Relaxed structures from a DFT study of the aqueous equilibrium [Zr(OH)4(H2O)2] + Br⁻ + H⁺ ⇌ [ZrBr(OH)3(H2O)2] + H2O

They can include metastable forms and fragments. Learned potentials proposed many of the starting structures.

A dissolved species (1 Br, 7 H, 5 O and 1 Zr atoms, singlet), relaxed in B3LYP-D4 in a continuum of water:
14
pbc="F F F"
Zr -0.578 -0.27 0.361
Br -1.463 2.327 0.079
O 0.74 -1.762 0.16
O 0.118 0.211 -1.826
O -2.232 -1.091 -0.368
O 1.35 0.954 0.879
O -1.012 -0.43 2.283
H -2.493 -1.334 -1.266
H 1.418 1.906 0.705
H 0.065 1.113 -2.183
H 1.492 -1.829 -0.446
H -0.575 -0.202 3.114
H 0.959 -0.159 -2.141
H 2.211 0.566 0.65

A dissolved species (1 Br, 9 H, 6 O and 1 Zr atoms, singlet), relaxed in B3LYP-D4 in a continuum of water:
17
pbc="F F F"
Zr -0.536 0.394 0.163
Br -0.455 -0.391 3.027
O 1.181 0.505 -1.697
O 1.744 0.032 0.911
O -0.323 -1.902 -0.032
O -1.402 0.287 -1.671
O -0.046 2.307 0.434
O -2.452 0.597 0.772
H -2.368 0.256 -1.742
H -2.67 0.59 1.716
H 0.837 2.703 0.398
H -0.28 -2.273 -0.929
H 1.701 -0.179 1.863
H 0.645 0.335 -2.49
H 1.914 -0.129 -1.738
H 2.214 -0.715 0.503
H 0.296 -2.417 0.511

A dissolved species (1 Br, 5 H, 4 O and 1 Zr atoms, singlet), relaxed in B3LYP-D4 in a continuum of water:
11
pbc="F F F"
Zr 0.326 -0.335 0.355
Br 2.701 0.325 -0.684
O -0.804 -1.53 -0.754
O 1.066 -1.652 1.576
O -0.643 0.791 1.673
O -0.307 1.378 -1.106
H 1.659 -2.27 2.017
H -1.254 1.592 -1.14
H -1.261 1.501 1.443
H -1.488 -1.195 -1.353
H 0.004 1.393 -2.026

A dissolved species with 12 outer waters (1 Br, 31 H, 17 O and 1 Zr atoms, singlet), relaxed in B3LYP-D4 in a continuum of water:
50
pbc="F F F"
Zr -1.308 -0.291 0.687
Br -3.006 1.285 -1.026
O 0.207 -1.395 1.381
O -0.433 -0.671 -1.475
O -2.637 -1.768 0.39
O 0.132 1.429 0.485
O -1.984 0.567 2.316
H -3.233 -1.865 -0.383
H -0.025 2.396 0.653
H -0.919 -0.118 -2.113
H 0.546 -2.239 0.992
H -1.934 1.475 2.697
H 0.515 -0.339 -1.519
H 0.863 1.317 -0.174
O -2.071 4.526 -1.05
H -1.616 4.749 -1.877
H -2.366 3.599 -1.171
O -1.457 -2.982 -2.76
H -1.08 -3.181 -3.63
H -0.918 -2.248 -2.394
O 1.058 -3.792 0.353
H 0.133 -4.05 0.103
H 1.519 -3.665 -0.49
O 2.997 -1.625 4.85
H 3.87 -2.016 4.697
H 2.784 -1.154 4.01
O -1.752 3.143 3.264
H -1.302 3.552 2.488
H -2.602 3.603 3.334
O -1.559 -4.25 -0.254
H -1.532 -4.05 -1.213
H -1.934 -3.416 0.12
O 2.355 -0.312 2.496
H 2.182 0.633 2.622
H 1.507 -0.686 2.113
O 3.8 -0.715 0.201
H 4.659 -0.268 0.241
H 3.376 -0.548 1.08
O -0.4 3.991 1.011
H -0.964 4.303 0.255
H 0.337 4.617 1.081
O 1.911 0.519 -1.316
H 2.66 0.08 -0.837
H 2.291 0.986 -2.097
O 2.965 1.821 -3.495
H 2.61 1.489 -4.335
H 2.762 2.77 -3.505
O -3.972 -1.935 -2.104
H -3.893 -0.972 -2.219
H -3.14 -2.299 -2.481

A dissolved species with 12 outer waters (1 Br, 31 H, 17 O and 1 Zr atoms, singlet), relaxed in B3LYP-D4 in a continuum of water:
50
pbc="F F F"
Zr -1.144 0.886 -0.203
Br -1.923 3.571 0.156
O -0.286 -0.842 -0.794
O 0.045 1.801 -1.954
O -2.84 0.673 -1.251
O 0.691 1.715 0.895
O -1.723 0.202 1.568
H -3.52 1.339 -1.489
H 1.12 2.484 0.447
H 0.537 2.619 -1.701
H 0.184 -0.935 -1.636
H -1.215 0.144 2.415
H 0.755 1.19 -2.287
H 1.437 1.084 1.097
O -0.293 -0.069 3.887
H 0.411 -0.702 3.605
H 0.179 0.753 4.091
O -1.614 -4.233 1.562
H -1.963 -4.911 0.964
H -2.251 -3.471 1.49
O 2.761 0.084 1.38
H 2.462 -0.583 2.052
H 3.532 0.531 1.762
O 1.738 3.588 -0.783
H 2.581 3.254 -1.187
H 1.805 4.553 -0.733
O 2.132 0.239 -2.692
H 2.187 -0.14 -3.582
H 2.412 -0.481 -2.064
O -3.264 -2.089 1.359
H -2.717 -1.274 1.475
H -3.535 -2.055 0.412
O 3.824 2.295 -1.918
H 3.284 1.559 -2.294
H 4.246 2.717 -2.682
O 2.984 -1.54 -0.841
H 2.99 -0.947 -0.052
H 2.342 -2.231 -0.606
O -4.623 2.795 -1.694
H -3.964 3.326 -1.204
H -4.605 3.153 -2.595
O 0.627 -2.899 0.685
H -0.151 -3.449 0.947
H 0.244 -2.141 0.17
O -3.912 -1.802 -1.335
H -3.343 -2.351 -1.895
H -3.509 -0.893 -1.373
O 1.593 -1.792 2.898
H 2.068 -2.449 3.427
H 1.227 -2.276 2.099
